Relaxed point defects in Co2AlSi2 (P-3m1)

Each is one defect in a periodic cell, named by the atoms that it adds and removes. Nearby atoms may have rearranged, and its site needn't be the most stable one. Unless it was free, the lattice is the bulk crystal's, which may come from another functional.

Zn in place of one Si atom (Al14Co28Si27Zn), relaxed in r2SCAN:
70
Lattice="3.8935 0 -9.1666 7.7871 6.7438 0 1.9468 -10.1157 0" pbc="T T T"
Al 5.843 -3.371 -9.157
Al 9.738 -3.368 -9.155
Al 7.79 0.003 -9.155
Al 9.737 3.374 -9.164
Co 5.843 -7.866 -8.551
Co 7.793 -4.493 -8.423
Co 11.684 -4.497 -8.424
Co 5.842 -1.126 -8.423
Co 9.735 -1.119 -8.424
Co 7.793 2.252 -8.424
Co 11.682 2.252 -8.424
Si 5.844 -5.641 -7.568
Si 9.735 -5.62 -7.565
Si 3.896 -2.241 -7.566
Si 7.79 -2.246 -7.566
Si 11.707 -2.234 -7.569
Si 5.822 1.138 -7.567
Si 9.745 1.126 -7.565
Zn 5.844 -7.866 -6.208
Si 3.909 -4.483 -6.177
Si 7.779 -4.491 -6.177
Si 5.851 -1.115 -6.176
Si 9.739 -1.134 -6.179
Si 7.793 2.234 -6.177
Si 9.722 5.626 -6.177
Co 5.844 -5.53 -5.302
Co 11.609 -2.29 -5.303
Co 3.892 -2.232 -5.321
Co 7.79 -2.246 -5.319
Co 5.92 1.082 -5.302
Co 9.752 1.124 -5.322
Co 7.781 4.487 -5.321
Al 3.924 -6.754 -4.612
Al 7.766 -6.758 -4.612
Al 9.72 -3.386 -4.564
Al 5.84 -3.347 -4.563
Al 3.895 0.031 -4.613
Al 7.811 -0.005 -4.563
Al 9.737 3.374 -4.586
Co 5.845 -7.864 -3.793
Co 3.893 -4.491 -3.836
Co 7.79 -4.5 -3.834
Co 1.952 -1.13 -3.836
Co 5.839 -1.118 -3.833
Co 9.741 -1.121 -3.84
Co 7.793 2.255 -3.836
Si 3.907 -8.992 -2.987
Si 5.841 -5.622 -2.981
Si 3.893 -2.238 -2.984
Si 7.787 -2.248 -2.986
Si 5.842 1.131 -2.981
Si 9.747 1.132 -2.991
Si 7.787 4.491 -2.985
Si 3.897 -4.486 -1.594
Si 7.784 -4.497 -1.593
Si 1.951 -1.125 -1.593
Si 5.838 -1.123 -1.592
Si 9.74 -1.123 -1.619
Si 3.9 2.246 -1.583
Si 7.794 2.251 -1.595
Co 1.952 -5.6 -0.751
Co 7.775 -2.255 -0.751
Co 5.843 -5.614 -0.733
Co 3.897 -2.245 -0.734
Co 1.963 1.113 -0.746
Co 5.849 1.125 -0.733
Co 7.789 4.497 -0.738
Al 3.9 -6.741 0
Al 0.002 -0.003 -0.001
Al 7.79 0.004 -0.001

Bi in place of one Co atom (Al14BiCo27Si28), relaxed in r2SCAN:
70
Lattice="3.8935 0 -9.1666 7.7871 6.7438 0 1.9468 -10.1157 0" pbc="T T T"
Al 9.737 3.374 -9.125
Co 7.777 -4.481 -8.436
Co 11.666 -4.488 -8.427
Co 5.853 -1.125 -8.435
Co 9.731 -1.14 -8.445
Co 7.79 2.23 -8.405
Co 11.702 2.262 -8.427
Bi 5.837 -7.868 -8.265
Si 9.714 -5.629 -7.572
Si 7.783 -2.251 -7.594
Si 3.893 -2.221 -7.582
Si 9.764 1.116 -7.579
Si 5.846 -5.136 -7.472
Si 11.266 -2.487 -7.48
Si 6.253 0.875 -7.462
Si 3.819 -4.477 -6.16
Si 7.868 -4.472 -6.163
Si 5.82 -1.214 -6.163
Si 9.667 -1.062 -6.192
Si 7.841 2.305 -6.15
Si 9.758 5.553 -6.158
Si 5.845 -7.869 -5.806
Co 5.847 -5.632 -5.317
Co 3.889 -2.262 -5.323
Co 7.779 -2.252 -5.349
Co 11.697 -2.247 -5.33
Co 5.826 1.127 -5.31
Co 9.727 1.14 -5.335
Co 7.799 4.501 -5.321
Al 3.881 -6.734 -4.563
Al 5.841 -3.382 -4.574
Al 9.738 -3.366 -4.578
Al 3.896 -0.021 -4.558
Al 7.779 -0.001 -4.577
Al 5.857 3.379 -4.545
Al 9.733 3.377 -4.541
Co 9.733 -1.125 -3.925
Co 3.889 -4.499 -3.834
Co 7.789 -4.485 -3.842
Co 1.942 -1.11 -3.831
Co 5.851 -1.133 -3.838
Co 7.796 2.235 -3.836
Co 5.825 -7.876 -3.687
Si 3.894 -9.007 -2.963
Si 5.838 -5.604 -2.977
Si 3.896 -2.251 -3.009
Si 7.773 -2.262 -3.002
Si 5.858 1.11 -2.976
Si 9.729 1.14 -2.992
Si 7.786 4.503 -3.002
Si 9.727 -1.122 -1.785
Si 3.907 -4.458 -1.613
Si 7.78 -4.539 -1.616
Si 1.974 -1.156 -1.611
Si 5.798 -1.133 -1.618
Si 7.752 2.278 -1.613
Si 3.937 2.267 -1.534
Co 3.892 -2.247 -0.769
Co 7.788 4.423 -0.766
Co 1.948 -5.688 -0.696
Co 5.903 -5.573 -0.741
Co 7.847 -2.213 -0.702
Co 1.873 1.159 -0.661
Co 5.785 1.155 -0.738
Al 7.652 0.08 -0.251
Al 4.032 -6.657 -0.232
Al 7.782 6.578 -0.245
Al 1.956 -3.358 -0.102
Al 5.824 -3.366 -0.1
Al 3.898 -0.016 -0.092

Bi in place of one Al atom (Al13BiCo28Si28), relaxed in r2SCAN:
70
Lattice="3.8935 0 -9.1666 7.7871 6.7438 0 1.9468 -10.1157 0" pbc="T T T"
Al 7.797 -6.724 -9.163
Al 5.856 -3.384 -9.164
Al 9.719 -3.373 -9.163
Bi 3.897 0.002 -9.165
Co 5.842 -7.789 -8.406
Co 7.79 -4.494 -8.423
Co 11.618 -4.533 -8.406
Co 5.912 -1.16 -8.406
Co 9.726 -1.118 -8.421
Co 11.685 2.239 -8.421
Co 7.799 2.258 -8.421
Si 5.85 -5.599 -7.562
Si 9.717 -5.622 -7.561
Si 7.804 -2.262 -7.561
Si 9.736 1.127 -7.571
Si 3.896 -2.393 -7.525
Si 11.557 -2.171 -7.524
Si 5.972 1.198 -7.524
Si 5.845 -7.865 -6.169
Si 3.899 -4.539 -6.164
Si 7.793 -4.494 -6.175
Si 5.847 -1.122 -6.169
Si 9.696 -1.101 -6.164
Si 7.828 2.274 -6.163
Si 9.735 5.623 -6.169
Co 5.842 -5.621 -5.321
Co 3.899 -2.25 -5.322
Co 7.791 -2.244 -5.32
Co 11.682 -2.247 -5.32
Co 5.847 1.128 -5.32
Co 9.737 1.128 -5.326
Co 7.792 4.5 -5.32
Al 3.893 -6.748 -4.582
Al 5.846 -3.375 -4.593
Al 9.736 -3.368 -4.574
Al 3.899 0 -4.59
Al 7.789 0.007 -4.571
Al 5.844 3.374 -4.582
Al 9.742 3.38 -4.581
Co 5.844 -7.868 -3.844
Co 3.897 -4.496 -3.838
Co 7.788 -4.495 -3.846
Co 1.953 -1.121 -3.843
Co 5.845 -1.123 -3.845
Co 9.736 -1.118 -3.841
Co 7.792 2.254 -3.842
Si 3.9 -8.991 -2.995
Si 5.807 -5.642 -3.001
Si 3.938 -2.267 -3.001
Si 7.788 -2.246 -2.995
Si 5.842 1.126 -2.989
Si 9.736 1.171 -3
Si 7.788 4.497 -2.995
Si 7.663 -4.565 -1.641
Si 3.897 -4.494 -1.593
Si 2.078 -1.197 -1.639
Si 5.831 -1.106 -1.603
Si 9.738 -0.976 -1.638
Si 7.785 2.231 -1.602
Si 3.918 2.254 -1.603
Co 7.722 -2.209 -0.758
Co 2.017 1.165 -0.758
Co 7.792 4.421 -0.758
Co 1.948 -5.607 -0.742
Co 5.836 -5.626 -0.744
Co 3.908 -2.251 -0.743
Co 5.844 1.126 -0.741
Al 3.916 0.005 -0.001
Al 7.778 0.016 -0.001
Al 5.838 3.357 -0.002

Bi in place of one Si atom (Al14BiCo28Si27), relaxed in r2SCAN:
70
Lattice="3.8935 0 -9.1666 7.7871 6.7438 0 1.9468 -10.1157 0" pbc="T T T"
Co 5.838 -7.867 -8.641
Co 7.785 -4.484 -8.427
Co 11.666 -4.505 -8.424
Co 5.85 -1.129 -8.426
Co 9.725 -1.131 -8.429
Co 7.802 2.24 -8.418
Co 11.681 2.266 -8.424
Si 9.726 -5.624 -7.567
Si 5.839 -5.407 -7.609
Si 11.499 -2.355 -7.611
Si 3.892 -2.238 -7.57
Si 7.786 -2.248 -7.575
Si 6.027 1.016 -7.606
Si 9.744 1.121 -7.569
Bi 5.842 -7.868 -6.27
Si 3.878 -4.48 -6.169
Si 7.804 -4.487 -6.171
Si 5.839 -1.146 -6.171
Si 9.715 -1.115 -6.178
Si 7.808 2.255 -6.166
Si 9.729 5.597 -6.17
Co 5.841 -5.526 -5.306
Co 11.601 -2.298 -5.309
Co 3.887 -2.237 -5.323
Co 7.785 -2.249 -5.328
Co 5.922 1.077 -5.305
Co 9.748 1.126 -5.324
Co 7.78 4.484 -5.322
Al 9.711 -3.391 -4.569
Al 5.838 -3.344 -4.566
Al 7.811 -0.01 -4.568
Al 9.734 3.372 -4.578
Al 3.873 -6.727 -4.471
Al 3.892 -0.028 -4.469
Al 5.865 3.385 -4.467
Co 9.728 -1.133 -3.851
Co 5.844 -7.865 -3.761
Co 3.893 -4.478 -3.835
Co 7.783 -4.488 -3.831
Co 1.932 -1.138 -3.835
Co 5.849 -1.123 -3.833
Co 7.801 2.244 -3.833
Si 3.88 -9.009 -2.983
Si 5.839 -5.593 -2.97
Si 3.891 -2.259 -2.982
Si 7.781 -2.254 -2.992
Si 5.865 1.113 -2.97
Si 9.724 1.142 -2.99
Si 7.798 4.5 -2.978
Si 9.728 -1.122 -1.654
Si 3.884 -4.5 -1.597
Si 7.788 -4.497 -1.593
Si 1.946 -1.121 -1.597
Si 5.847 -1.131 -1.598
Si 3.898 2.247 -1.567
Si 7.788 2.255 -1.593
Co 1.947 -5.59 -0.76
Co 7.762 -2.263 -0.76
Co 1.969 1.106 -0.754
Co 5.835 -5.627 -0.731
Co 3.893 -2.248 -0.746
Co 5.857 1.125 -0.732
Co 7.779 4.505 -0.737
Al 5.822 -3.384 -0.057
Al 1.944 -3.349 -0.055
Al 3.915 -0.01 -0.057
Al 3.897 -6.744 -0.005
Al 7.785 0.004 -0.005
Al 5.84 3.373 -0.008
Al 7.784 6.739 -0.005
